Relaxed surfaces of Co15Fe8B6 (Fm-3m)

Miller indices refer to the conventional cell with roughly a = 10.5 Å. A slab's termination, or an adsorbate's site, needn't be the most stable one. Unless it was free, the lattice is the bulk crystal's, which may come from another functional.

A (111) slab (12 B, 30 Co and 16 Fe atoms, net moment 79.9 μB), relaxed in RPBE:
58
Lattice="7.4821 0 0 -3.741 6.4797 0 0 0 24.9091" pbc="T T F"
Fe -1.858 3.247 7.136
Fe 1.858 3.247 7.136
Fe 0 6.466 7.136
Co 1.297 0.749 7.41
Co 6.185 0.749 7.41
Co 3.741 4.982 7.41
B 0 2.334 7.648
B -1.72 5.313 7.648
B 1.72 5.313 7.648
Co 3.741 2.16 8.072
Fe 0 4.32 8.332
Co 0 0 9.404
Co -1.26 2.19 9.386
Co 1.26 2.19 9.386
Co -2.475 4.294 9.386
Co 2.475 4.294 9.386
Co -1.215 6.476 9.386
Co 1.215 6.476 9.386
Fe 3.741 2.16 10.405
Co 0 4.32 10.79
B 2.021 1.167 11.064
B 5.461 1.167 11.064
B 3.741 4.146 11.064
Co 0 1.473 11.461
Co -2.465 5.743 11.461
Co 2.465 5.743 11.461
Fe 3.741 0.076 11.723
Fe 1.936 3.202 11.723
Fe 5.546 3.202 11.723
Fe 1.936 1.118 13.186
Fe 5.546 1.118 13.186
Fe 3.741 4.244 13.186
Co 0 2.846 13.448
Co -1.276 5.056 13.448
Co 1.276 5.056 13.448
B 3.741 0.173 13.846
B 2.021 3.153 13.846
B 5.461 3.153 13.846
Co 0 0 14.119
Fe 3.741 2.16 14.504
Co 2.475 0.026 15.523
Co 5.007 0.026 15.523
Co 1.26 2.13 15.523
Co 6.222 2.13 15.523
Co 0 4.32 15.505
Co 2.526 4.324 15.523
Co 4.956 4.324 15.523
Fe 0 0 16.578
Co 3.741 2.16 16.837
B 0 1.986 17.261
B -2.021 5.487 17.261
B 2.021 5.487 17.261
Co -1.297 3.571 17.5
Co 1.297 3.571 17.5
Co 0 5.817 17.5
Fe 1.858 1.073 17.773
Fe 5.624 1.073 17.773
Fe 3.741 4.334 17.773

A (111) slab with N added as an adsorbate (12 B, 30 Co, 16 Fe and 1 N atoms, net moment 79 μB), relaxed in RPBE with the first 39 atoms held:
59
Lattice="7.4821 0 0 -3.741 6.4797 0 0 0 24.9091" pbc="T T F"
Fe -1.858 3.247 5.886
Fe 1.858 3.247 5.886
Fe 0 6.466 5.886
Co 1.297 0.749 6.16
Co 6.185 0.749 6.16
Co 3.741 4.982 6.16
B 0 2.334 6.398
B -1.72 5.313 6.398
B 1.72 5.313 6.398
Co 3.741 2.16 6.822
Fe 0 4.32 7.082
Co -1.26 2.19 8.136
Co 1.26 2.19 8.136
Co -2.475 4.294 8.136
Co 2.475 4.294 8.136
Co -1.215 6.476 8.136
Co 1.215 6.476 8.136
Co 0 0 8.154
Fe 3.741 2.16 9.155
Co 0 4.32 9.54
B 2.021 1.167 9.814
B 5.461 1.167 9.814
B 3.741 4.146 9.814
Co 0 1.473 10.211
Co -2.465 5.743 10.211
Co 2.465 5.743 10.211
Fe 3.741 0.076 10.473
Fe 1.936 3.202 10.473
Fe 5.546 3.202 10.473
Fe 1.936 1.118 11.936
Fe 5.546 1.118 11.936
Fe 3.741 4.244 11.936
Co 0 2.846 12.198
Co -1.276 5.056 12.198
Co 1.276 5.056 12.198
B 3.741 0.173 12.596
B 2.021 3.153 12.596
B 5.461 3.153 12.596
Co 0 0 12.869
Fe 3.741 2.166 13.273
Co 2.471 0.017 14.254
Co 5.011 0.017 14.254
Co 1.275 2.129 14.286
Co 6.207 2.129 14.286
Co 0 4.319 14.286
Co 2.531 4.328 14.268
Co 4.951 4.328 14.268
Fe 0 0.008 15.307
Co 3.741 2.356 15.616
B -1.988 5.475 15.966
B 1.988 5.475 15.966
B 0 1.948 16.054
Co -1.289 3.55 16.252
Co 1.289 3.55 16.252
Co 0 5.773 16.347
Fe 1.911 1.028 16.53
Fe 5.571 1.028 16.53
Fe 3.741 4.45 16.579
N 3.741 1.045 16.988

A (111) slab with O added as an adsorbate (12 B, 30 Co, 16 Fe and 1 O atoms, net moment 80.4 μB), relaxed in RPBE with the first 39 atoms held:
59
Lattice="7.4821 0 0 -3.741 6.4797 0 0 0 24.9091" pbc="T T F"
Fe -1.858 3.247 5.886
Fe 1.858 3.247 5.886
Fe 0 6.466 5.886
Co 1.297 0.749 6.16
Co 6.185 0.749 6.16
Co 3.741 4.982 6.16
B 0 2.334 6.398
B -1.72 5.313 6.398
B 1.72 5.313 6.398
Co 3.741 2.16 6.822
Fe 0 4.32 7.082
Co -1.26 2.19 8.136
Co 1.26 2.19 8.136
Co -2.475 4.294 8.136
Co 2.475 4.294 8.136
Co -1.215 6.476 8.136
Co 1.215 6.476 8.136
Co 0 0 8.154
Fe 3.741 2.16 9.155
Co 0 4.32 9.54
B 2.021 1.167 9.814
B 5.461 1.167 9.814
B 3.741 4.146 9.814
Co 0 1.473 10.211
Co -2.465 5.743 10.211
Co 2.465 5.743 10.211
Fe 3.741 0.076 10.473
Fe 1.936 3.202 10.473
Fe 5.546 3.202 10.473
Fe 1.936 1.118 11.936
Fe 5.546 1.118 11.936
Fe 3.741 4.244 11.936
Co 0 2.846 12.198
Co -1.276 5.056 12.198
Co 1.276 5.056 12.198
B 3.741 0.173 12.596
B 2.021 3.153 12.596
B 5.461 3.153 12.596
Co 0 0 12.869
Fe 3.741 2.163 13.272
Co 2.475 0.022 14.265
Co 5.007 0.022 14.265
Co 1.272 2.128 14.278
Co 6.21 2.128 14.278
Co 0 4.325 14.287
Co 2.533 4.326 14.263
Co 4.949 4.326 14.263
Fe 0 0.014 15.321
Co 3.741 2.345 15.612
B 0 1.953 16.039
B -2 5.464 15.953
B 2 5.464 15.953
Co -1.296 3.548 16.245
Co 1.296 3.548 16.245
Co 0 5.74 16.351
Fe 1.888 1.033 16.54
Fe 5.595 1.033 16.54
Fe 3.741 4.443 16.587
O 3.741 1.039 17.181
